Relaxed structures from a DFT study of P on Al's site in AlN (P63mc)

They can include metastable forms, forms that only their symmetry keeps from distorting, and reference structures, such as a clean host or a free molecule. Many lattices were held, and may come from another functional. Learned potentials proposed many of the starting structures, and made any amorphous part.

A supercell with the defect (79 Al, 80 N and 1 P atoms, charge +1, net moment 1 μB), relaxed in HSE06:
160
Lattice="-12.4285 0 0 6.2142 -5.3817 9.9579 -1.5536 13.4542 0" pbc="T T T"
Al -9.316 1.732 0.02
Al -12.474 1.799 0.001
Al -3.122 1.798 0.003
Al -10.872 4.473 0.004
Al -4.662 4.494 0.001
Al -1.556 4.484 0
Al -12.426 7.158 0.002
Al -6.215 7.179 0.001
Al -10.889 9.825 0
Al -7.769 9.873 0.001
Al -4.647 9.876 0.004
Al -1.495 9.889 0.017
Al -9.364 12.593 0.015
Al -3.065 12.594 0.016
P -12.228 12.673 0.078
N -10.905 -0.914 1.806
N -7.776 -0.902 1.905
N -4.663 -0.898 1.894
N -1.553 -0.894 1.901
N -9.332 1.791 1.91
N -6.223 1.79 1.898
N -3.109 1.792 1.901
N 0 1.786 1.892
N -10.876 4.482 1.905
N -7.773 4.481 1.898
N -4.662 4.482 1.901
N -1.551 4.481 1.899
N -9.324 7.176 1.897
N -6.214 7.176 1.902
N -3.101 7.177 1.898
N 0.004 7.173 1.903
N -10.88 9.87 1.891
N -7.771 9.866 1.9
N -4.656 9.868 1.902
N -1.548 9.865 1.903
Al -10.878 0.922 2.5
Al -7.771 0.897 2.497
Al -4.665 0.897 2.488
Al -1.561 0.901 2.499
Al -9.321 3.593 2.497
Al -6.218 3.587 2.487
Al -3.107 3.588 2.488
Al 0 3.591 2.493
Al -10.872 6.277 2.496
Al -7.77 6.276 2.482
Al -4.657 6.278 2.48
Al -1.551 6.276 2.491
Al -9.319 8.964 2.489
Al -6.214 8.972 2.481
Al -3.109 8.965 2.489
Al 0.001 8.96 2.498
Al -10.856 11.647 2.496
Al -1.594 11.639 2.494
Al -7.765 11.66 2.485
Al -4.668 11.662 2.487
N -9.338 -1.789 4.377
N -6.22 -1.789 4.385
N -3.107 -1.791 4.387
N 0.003 -1.789 4.382
N -7.772 0.898 4.392
N -4.662 0.897 4.389
N -1.553 0.896 4.393
N 1.551 0.885 4.382
N -9.317 3.59 4.401
N -6.219 3.588 4.392
N -3.102 3.585 4.388
N 0.005 3.584 4.392
N -7.769 6.279 4.383
N -4.654 6.276 4.382
N -1.548 6.278 4.392
N 1.56 6.281 4.401
N -9.327 8.969 4.391
N -6.217 8.977 4.382
N -3.105 8.971 4.39
N 0 8.967 4.392
Al -6.212 7.176 4.938
Al -7.771 -0.895 4.977
Al -4.663 -0.896 4.978
Al -1.559 -0.896 4.984
Al 1.547 -0.898 4.998
Al -9.32 1.796 4.984
Al -6.215 1.793 4.978
Al -3.109 1.793 4.98
Al -0.003 1.793 4.986
Al -7.764 4.492 4.987
Al -4.658 4.478 4.962
Al -1.551 4.483 4.98
Al 1.556 4.485 4.986
Al -9.313 7.174 4.988
Al -3.102 7.173 4.972
Al 0.003 7.171 4.987
Al -7.774 9.872 4.963
Al -4.661 9.869 4.97
Al -1.552 9.865 4.978
Al 1.549 9.865 4.98
N -6.198 7.183 6.833
N -6.221 -3.583 6.866
N -3.116 -3.595 6.878
N 0.001 -3.586 6.873
N 3.105 -3.585 6.877
N -7.773 -0.898 6.877
N -4.661 -0.901 6.879
N -1.558 -0.903 6.884
N 1.552 -0.893 6.887
N -6.214 1.791 6.879
N -3.106 1.791 6.881
N 0.002 1.794 6.883
N 3.109 1.804 6.886
N -7.753 4.512 6.907
N -4.657 4.476 6.867
N -1.549 4.485 6.882
N 1.56 4.488 6.887
N -9.291 7.173 6.908
N -3.111 7.169 6.882
N 0.007 7.173 6.891
Al -4.672 6.269 7.399
Al -6.23 8.961 7.399
Al -6.216 -1.791 7.46
Al -3.112 -1.802 7.473
Al -0.002 -1.794 7.474
Al 3.105 -1.792 7.474
Al -7.768 0.897 7.467
Al -4.659 0.893 7.467
Al -1.553 0.894 7.47
Al 1.557 0.905 7.477
Al -6.207 3.58 7.464
Al -3.102 3.586 7.46
Al 0.005 3.591 7.471
Al 3.118 3.603 7.473
Al -7.711 6.311 7.474
Al -1.554 6.278 7.474
Al 1.569 6.281 7.474
Al -3.105 8.971 7.454
Al -0.002 8.971 7.468
Al 3.103 8.978 7.464
N -4.726 -4.584 9.342
N -1.548 -4.481 9.346
N -4.775 6.272 9.342
N 1.55 -4.485 9.367
N 4.647 -4.475 9.365
N -6.211 -1.806 9.366
N -3.123 -1.842 9.377
N 0 -1.791 9.371
N 3.104 -1.791 9.371
N -4.657 0.886 9.369
N -1.556 0.891 9.371
N 1.563 0.914 9.375
N 4.663 0.895 9.368
N -6.209 3.571 9.366
N -3.112 3.598 9.366
N 0.007 3.6 9.374
N 3.147 3.637 9.377
N -1.585 6.29 9.377
N 1.601 6.291 9.377
N -7.524 6.419 9.455
Al 0.001 -3.585 9.954
Al -1.564 -0.912 9.956
Al -3.108 1.79 9.955
Al 3.122 1.813 9.957
Al 0.002 7.177 9.953
